Relaxed structures from a DFT study of the etch step (*Ge)(*Si)GeCl2 + HCl(g) → (*Si)GeCl3 + *GeH (HCl breaking the Ge-Ge back bond; once the site has reacted with 1 Cl2) on Si0.5Ge0.5(100)-(2×1), with one Cl on each dimer atom

They can include metastable forms, forms that only their symmetry keeps from distorting, and reference structures, such as a clean host or a free molecule. Many lattices were held, and may come from another functional. Learned potentials proposed many of the starting structures, and made any amorphous part.

A slab (11 Cl, 28 Ge, 17 H and 28 Si atoms), relaxed in r2SCAN+rVV10 with the first 32 atoms held:
84
Lattice="11.0667 0 0 0 11.0667 0 0 0 27.5" pbc="T T F"
H 3.596 0.844 6.008
H 9.13 0.837 6.005
H 4.705 1.918 6.013
H 10.255 1.961 6.027
H 0.814 3.578 6.035
H 6.37 3.603 6.013
H 1.926 4.693 6.019
H 7.489 4.716 6.039
H 9.122 6.337 6.039
H 3.593 6.367 6
H 4.722 7.495 6.027
H 10.248 7.492 6.04
H 0.82 9.111 6.042
H 6.348 9.117 6.04
H 1.931 10.231 6.012
H 7.464 10.232 6.009
Ge 2.767 0 6.954
Ge 8.3 0 6.954
Si 0 2.767 6.954
Ge 5.533 2.767 6.954
Ge 2.767 5.533 6.954
Si 8.3 5.533 6.954
Si 0 8.3 6.954
Si 5.533 8.3 6.954
Si 1.383 1.383 8.337
Ge 6.917 1.383 8.337
Si 4.15 4.15 8.337
Ge 9.683 4.15 8.337
Si 1.383 6.917 8.337
Si 6.917 6.917 8.337
Ge 4.15 9.683 8.337
Ge 9.683 9.683 8.337
Si 5.517 -0.001 9.699
Si 2.722 2.8 9.694
Si 0.059 5.503 9.719
Ge 5.531 5.536 9.719
Ge 2.746 8.279 9.737
Si 8.282 8.283 9.659
Ge 0.012 0.051 9.763
Ge 8.332 2.747 9.782
Ge 4.099 1.373 11.047
Ge 9.674 6.898 11.009
Si 6.933 4.167 11.06
Si 1.414 9.71 11.073
Ge 6.904 9.664 11.052
Si 9.736 1.424 11.217
Si 1.365 4.112 11.176
Ge 4.134 6.908 11.213
Ge 5.49 2.844 12.392
Si 8.31 5.499 12.376
Ge 11.009 8.409 12.386
Ge 8.247 0.044 12.492
Si 5.616 8.272 12.521
Si 2.806 10.966 12.459
Si 0.079 2.702 12.649
Ge 2.68 5.538 12.668
Si 6.938 6.787 13.78
Si 4.331 9.723 13.822
Si 9.565 9.669 13.807
Si 1.457 1.135 13.937
Ge 6.842 1.477 13.875
Ge 9.698 4.234 13.916
Ge 4.151 4.107 14.027
Ge 1.212 7.092 13.969
Ge 8.68 7.8 15.044
Si 5.132 0.453 15.147
Ge 7.755 3.357 15.137
Si 6.042 5.087 15.134
Ge 3.293 2.106 15.179
Si 10.48 6.12 15.201
Ge 2.837 8.486 15.217
Si 10.951 10.888 15.209
Cl 10.175 1.386 16.257
Cl 3.315 6.835 16.543
Cl 11.049 9.425 16.683
Cl 2.872 10.088 16.749
Cl 5.925 0.115 16.998
Cl 7.91 8.353 16.991
Cl 5.972 5.541 17.123
Cl 10.875 5.647 17.146
Cl 2.773 2.616 17.22
Cl 7.953 3.067 17.286
H 2.151 7.58 18.65
Cl 1.468 7.929 19.68

A slab (11 Cl, 28 Ge, 17 H and 28 Si atoms), relaxed in r2SCAN+rVV10 with the first 32 atoms held:
84
Lattice="11.0667 0 0 0 11.0667 0 0 0 27.5" pbc="T T F"
H 3.596 0.844 6.008
H 9.13 0.837 6.005
H 4.705 1.918 6.013
H 10.255 1.961 6.027
H 0.814 3.578 6.035
H 6.37 3.603 6.013
H 1.926 4.693 6.019
H 7.489 4.716 6.039
H 9.122 6.337 6.039
H 3.593 6.367 6
H 4.722 7.495 6.027
H 10.248 7.492 6.04
H 0.82 9.111 6.042
H 6.348 9.117 6.04
H 1.931 10.231 6.012
H 7.464 10.232 6.009
Ge 2.767 0 6.954
Ge 8.3 0 6.954
Si 0 2.767 6.954
Ge 5.533 2.767 6.954
Ge 2.767 5.533 6.954
Si 8.3 5.533 6.954
Si 0 8.3 6.954
Si 5.533 8.3 6.954
Si 1.383 1.383 8.337
Ge 6.917 1.383 8.337
Si 4.15 4.15 8.337
Ge 9.683 4.15 8.337
Si 1.383 6.917 8.337
Si 6.917 6.917 8.337
Ge 4.15 9.683 8.337
Ge 9.683 9.683 8.337
Si 2.73 2.79 9.661
Si 0.032 5.536 9.689
Ge 5.535 5.537 9.725
Ge 2.758 8.282 9.733
Si 8.282 8.289 9.707
Si 5.542 11.043 9.708
Ge 11.06 0.042 9.766
Ge 8.32 2.753 9.78
Ge 4.11 1.359 11.004
Si 1.342 4.126 11.051
Si 6.942 4.178 11.077
Ge 9.7 6.91 11.069
Si 1.403 9.693 11.06
Si 9.689 1.399 11.215
Ge 4.171 6.945 11.217
Ge 6.891 9.656 11.15
Ge 5.564 2.737 12.364
Si 8.249 5.572 12.419
Si 2.723 11.043 12.398
Si 11.06 2.824 12.5
Ge 2.714 5.455 12.509
Ge 0.109 8.312 12.479
Ge 8.318 11.04 12.617
Si 5.529 8.337 12.669
Si 1.397 1.39 13.72
Ge 4.205 4.097 13.843
Ge 9.636 4.245 13.872
Si 6.935 6.864 13.932
Si 9.771 9.607 13.894
Si 4.089 9.838 13.902
Ge 6.845 1.414 13.983
Ge 1.426 6.862 14.019
Si 0.04 0.054 15.063
Ge 3.205 2.245 15.056
Si 5.967 5.051 15.112
Ge 8.849 7.763 15.135
Si 4.965 0.538 15.177
Ge 7.724 3.373 15.164
Si 10.581 6 15.199
Ge 3.084 8.186 15.387
Cl 5.257 8.054 16.052
Cl 9.884 1.191 16.226
Cl 1.291 10.266 16.455
Cl 2.462 2.701 17.052
Cl 5.298 5.105 17.053
Cl 10.876 5.388 17.12
Cl 5.349 0.195 17.153
Cl 8.441 8.357 17.181
Cl 7.971 3.217 17.323
Cl 2.458 7.62 17.396
H 2.732 4.689 18.625
Cl 2.523 5.059 19.835

A slab (11 Cl, 28 Ge, 17 H and 28 Si atoms), relaxed in r2SCAN+rVV10 with the first 32 atoms held:
84
Lattice="11.0667 0 0 0 11.0667 0 0 0 27.5" pbc="T T F"
H 3.596 0.844 6.008
H 9.13 0.837 6.005
H 4.705 1.918 6.013
H 10.255 1.961 6.027
H 0.814 3.578 6.035
H 6.37 3.603 6.013
H 1.926 4.693 6.019
H 7.489 4.716 6.039
H 9.122 6.337 6.039
H 3.593 6.367 6
H 4.722 7.495 6.027
H 10.248 7.492 6.04
H 0.82 9.111 6.042
H 6.348 9.117 6.04
H 1.931 10.231 6.012
H 7.464 10.232 6.009
Ge 2.767 0 6.954
Ge 8.3 0 6.954
Si 0 2.767 6.954
Ge 5.533 2.767 6.954
Ge 2.767 5.533 6.954
Si 8.3 5.533 6.954
Si 0 8.3 6.954
Si 5.533 8.3 6.954
Si 1.383 1.383 8.337
Ge 6.917 1.383 8.337
Si 4.15 4.15 8.337
Ge 9.683 4.15 8.337
Si 1.383 6.917 8.337
Si 6.917 6.917 8.337
Ge 4.15 9.683 8.337
Ge 9.683 9.683 8.337
Si 2.73 2.78 9.693
Si 0.055 5.518 9.691
Ge 5.53 5.537 9.723
Ge 2.756 8.276 9.734
Si 8.272 8.29 9.678
Si 5.526 11.059 9.705
Ge 0.005 0.051 9.765
Ge 8.323 2.753 9.778
Ge 9.684 6.897 11.005
Ge 4.098 1.334 11.064
Si 1.368 4.14 11.108
Si 6.928 4.165 11.069
Si 1.418 9.703 11.059
Ge 6.898 9.676 11.1
Si 9.713 1.423 11.213
Ge 4.143 6.917 11.222
Ge 5.503 2.805 12.389
Si 8.301 5.525 12.372
Ge 11.063 8.374 12.381
Si 2.773 10.935 12.49
Ge 8.274 0.031 12.558
Si 0.041 2.793 12.552
Ge 2.691 5.5 12.627
Si 5.568 8.315 12.579
Si 1.44 1.311 13.789
Si 6.972 6.858 13.777
Si 9.679 9.656 13.815
Ge 6.793 1.426 13.923
Ge 9.632 4.209 13.909
Ge 4.195 4.12 13.999
Ge 1.19 6.971 13.97
Si 4.18 9.626 13.974
Si 11.044 0 15.055
Ge 3.254 2.149 15.142
Si 6.071 5.154 15.099
Ge 8.751 7.833 15.065
Si 5.023 0.423 15.179
Ge 7.692 3.346 15.156
Si 10.439 6.057 15.206
Ge 2.901 8.013 15.424
Cl 2.998 5.81 16.121
Cl 9.929 1.225 16.237
Cl 1.012 9.947 16.442
Cl 6.012 5.847 17.024
Cl 8.244 8.568 17.039
Cl 5.649 0.162 17.101
Cl 2.605 2.532 17.174
Cl 10.778 5.622 17.167
Cl 7.866 3.13 17.316
Cl 3.529 8.593 17.431
H 2.781 5.783 18.545
Cl 2.457 5.6 19.775

A slab (11 Cl, 28 Ge, 17 H and 28 Si atoms), relaxed in r2SCAN+rVV10 with the first 32 atoms held:
84
Lattice="11.0667 0 0 0 11.0667 0 0 0 27.5" pbc="T T F"
H 3.596 0.844 6.008
H 9.13 0.837 6.005
H 4.705 1.918 6.013
H 10.255 1.961 6.027
H 0.814 3.578 6.035
H 6.37 3.603 6.013
H 1.926 4.693 6.019
H 7.489 4.716 6.039
H 9.122 6.337 6.039
H 3.593 6.367 6
H 4.722 7.495 6.027
H 10.248 7.492 6.04
H 0.82 9.111 6.042
H 6.348 9.117 6.04
H 1.931 10.231 6.012
H 7.464 10.232 6.009
Ge 2.767 0 6.954
Ge 8.3 0 6.954
Si 0 2.767 6.954
Ge 5.533 2.767 6.954
Ge 2.767 5.533 6.954
Si 8.3 5.533 6.954
Si 0 8.3 6.954
Si 5.533 8.3 6.954
Si 1.383 1.383 8.337
Ge 6.917 1.383 8.337
Si 4.15 4.15 8.337
Ge 9.683 4.15 8.337
Si 1.383 6.917 8.337
Si 6.917 6.917 8.337
Ge 4.15 9.683 8.337
Ge 9.683 9.683 8.337
Si 2.72 2.809 9.687
Si 0.055 5.505 9.724
Ge 5.533 5.537 9.718
Ge 2.744 8.278 9.739
Si 8.284 8.281 9.662
Si 5.52 11.062 9.7
Ge 0.01 0.05 9.76
Ge 8.332 2.748 9.783
Ge 4.1 1.384 11.028
Ge 9.669 6.899 11.024
Si 6.936 4.17 11.061
Si 1.403 9.706 11.072
Ge 6.906 9.655 11.061
Si 9.738 1.422 11.215
Si 1.367 4.114 11.177
Ge 4.139 6.91 11.212
Ge 5.497 2.839 12.383
Si 8.3 5.5 12.395
Ge 11.007 8.409 12.406
Si 2.8 10.988 12.423
Ge 8.257 0.037 12.494
Si 5.616 8.263 12.534
Si 0.081 2.7 12.646
Ge 2.685 5.542 12.667
Si 6.925 6.774 13.824
Si 9.559 9.668 13.835
Si 4.322 9.761 13.769
Si 1.456 1.129 13.927
Ge 6.861 1.482 13.865
Ge 9.711 4.235 13.918
Ge 4.16 4.105 14.015
Ge 1.231 7.097 13.981
Si 5.145 0.453 15.118
Ge 7.78 3.345 15.142
Ge 8.686 7.779 15.066
Ge 3.305 2.102 15.152
Si 6.038 5.048 15.169
Si 10.504 6.114 15.206
Ge 2.843 8.559 15.177
Si 10.974 10.867 15.229
Cl 10.282 1.365 16.33
Cl 3.597 7.032 16.468
Cl 11.038 9.352 16.672
Cl 2.801 10.209 16.676
Cl 5.936 0.035 16.952
Cl 7.909 8.224 17.041
Cl 10.942 5.635 17.141
Cl 2.783 2.579 17.219
Cl 5.883 5.33 17.189
Cl 8.002 3.011 17.28
H 2.937 4.631 18.567
Cl 2.769 5.39 19.589

A slab (11 Cl, 28 Ge, 17 H and 28 Si atoms), relaxed in r2SCAN+rVV10 with the first 32 atoms held:
84
Lattice="11.0667 0 0 0 11.0667 0 0 0 27.5" pbc="T T F"
H 3.596 0.844 6.008
H 9.13 0.837 6.005
H 4.705 1.918 6.013
H 10.255 1.961 6.027
H 0.814 3.578 6.035
H 6.37 3.603 6.013
H 1.926 4.693 6.019
H 7.489 4.716 6.039
H 9.122 6.337 6.039
H 3.593 6.367 6
H 4.722 7.495 6.027
H 10.248 7.492 6.04
H 0.82 9.111 6.042
H 6.348 9.117 6.04
H 1.931 10.231 6.012
H 7.464 10.232 6.009
Ge 2.767 0 6.954
Ge 8.3 0 6.954
Si 0 2.767 6.954
Ge 5.533 2.767 6.954
Ge 2.767 5.533 6.954
Si 8.3 5.533 6.954
Si 0 8.3 6.954
Si 5.533 8.3 6.954
Si 1.383 1.383 8.337
Ge 6.917 1.383 8.337
Si 4.15 4.15 8.337
Ge 9.683 4.15 8.337
Si 1.383 6.917 8.337
Si 6.917 6.917 8.337
Ge 4.15 9.683 8.337
Ge 9.683 9.683 8.337
Si 2.722 2.802 9.694
Si 0.058 5.503 9.719
Ge 5.532 5.536 9.718
Ge 2.746 8.278 9.738
Si 8.284 8.282 9.66
Si 5.517 11.065 9.7
Ge 0.013 0.05 9.763
Ge 8.332 2.748 9.782
Ge 4.097 1.374 11.045
Ge 9.674 6.897 11.013
Si 6.934 4.168 11.06
Si 1.411 9.707 11.074
Ge 6.906 9.663 11.054
Si 9.739 1.423 11.216
Si 1.366 4.112 11.177
Ge 4.136 6.908 11.212
Ge 5.491 2.844 12.388
Si 8.309 5.498 12.38
Ge 11.009 8.407 12.393
Ge 8.252 0.043 12.493
Si 5.618 8.269 12.522
Si 2.803 10.967 12.455
Si 0.081 2.699 12.649
Ge 2.682 5.54 12.668
Si 6.939 6.785 13.79
Si 4.335 9.73 13.812
Si 9.564 9.669 13.816
Si 1.46 1.133 13.941
Ge 6.851 1.483 13.869
Ge 9.703 4.233 13.915
Ge 4.153 4.105 14.023
Ge 1.221 7.094 13.974
Si 5.142 0.454 15.137
Ge 7.763 3.354 15.137
Si 6.043 5.078 15.137
Ge 8.687 7.792 15.053
Ge 3.3 2.107 15.181
Si 10.49 6.116 15.201
Ge 2.842 8.505 15.216
Si 10.959 10.879 15.215
Cl 10.2 1.365 16.291
Cl 3.341 6.894 16.575
Cl 11.06 9.389 16.668
Cl 2.856 10.14 16.725
Cl 5.95 0.075 16.973
Cl 7.933 8.304 17.018
Cl 5.95 5.496 17.132
Cl 10.883 5.638 17.144
Cl 2.793 2.627 17.223
Cl 7.962 3.051 17.282
H 2.183 7.7 18.687
Cl 1.429 7.989 19.685

A slab (11 Cl, 28 Ge, 17 H and 28 Si atoms), relaxed in r2SCAN+rVV10 with the first 32 atoms held:
84
Lattice="11.0667 0 0 0 11.0667 0 0 0 27.5" pbc="T T F"
H 3.596 0.844 6.008
H 9.13 0.837 6.006
H 4.704 1.918 6.013
H 10.255 1.961 6.027
H 0.814 3.578 6.035
H 6.37 3.603 6.013
H 1.926 4.693 6.019
H 7.489 4.716 6.039
H 9.122 6.337 6.039
H 3.593 6.368 6
H 4.722 7.494 6.027
H 10.248 7.492 6.04
H 0.82 9.111 6.042
H 6.348 9.117 6.04
H 1.931 10.231 6.012
H 7.464 10.232 6.009
Ge 2.767 0 6.954
Ge 8.3 0 6.954
Si 0 2.767 6.954
Ge 5.533 2.767 6.954
Ge 2.767 5.533 6.954
Si 8.3 5.533 6.954
Si 0 8.3 6.954
Si 5.533 8.3 6.954
Si 1.383 1.383 8.337
Ge 6.917 1.383 8.337
Si 4.15 4.15 8.337
Ge 9.683 4.15 8.337
Si 1.383 6.917 8.337
Si 6.917 6.917 8.337
Ge 4.15 9.683 8.337
Ge 9.683 9.683 8.337
Si 2.742 2.759 9.677
Si 0.041 5.514 9.692
Ge 5.537 5.557 9.718
Ge 2.768 8.282 9.746
Si 8.239 8.303 9.678
Si 5.52 11.048 9.716
Ge 0.021 0.044 9.763
Ge 8.326 2.757 9.784
Ge 9.631 6.894 10.978
Ge 4.099 1.323 11.081
Si 1.367 4.091 11.066
Si 6.936 4.199 11.061
Si 1.424 9.7 11.082
Ge 6.847 9.651 11.148
Si 9.717 1.4 11.197
Ge 4.19 6.948 11.244
Ge 11.034 8.328 12.32
Ge 5.532 2.817 12.358
Si 8.259 5.57 12.41
Ge 8.282 0.001 12.532
Si 0.047 2.76 12.535
Ge 2.726 5.452 12.498
Si 2.757 10.959 12.545
Si 5.561 8.319 12.752
Si 1.427 1.317 13.849
Ge 9.718 4.271 13.824
Ge 1.336 6.951 13.759
Si 9.682 9.625 13.786
Ge 6.918 1.518 13.872
Ge 4.203 4.14 13.919
Si 7 6.862 13.98
Si 4.221 9.811 14.105
H 2.329 8.001 14.265
Ge 3.257 2.243 15.126
Ge 7.837 3.411 15.131
Si 10.677 6.044 15.104
Ge 8.945 7.764 15.124
Si 0 10.963 15.058
Si 5.144 0.667 15.162
Si 6.036 5.058 15.151
Cl 0.927 9.527 16.199
Ge 3.837 8.797 16.329
Cl 9.993 1.016 16.37
Cl 5.941 8.417 16.644
Cl 2.889 6.902 16.717
Cl 0.004 5.405 16.999
Cl 5.897 0.683 17.066
Cl 5.59 5.181 17.136
Cl 2.643 2.691 17.155
Cl 8.904 8.279 17.239
Cl 8.239 3.308 17.266
Cl 3.382 9.944 18.09
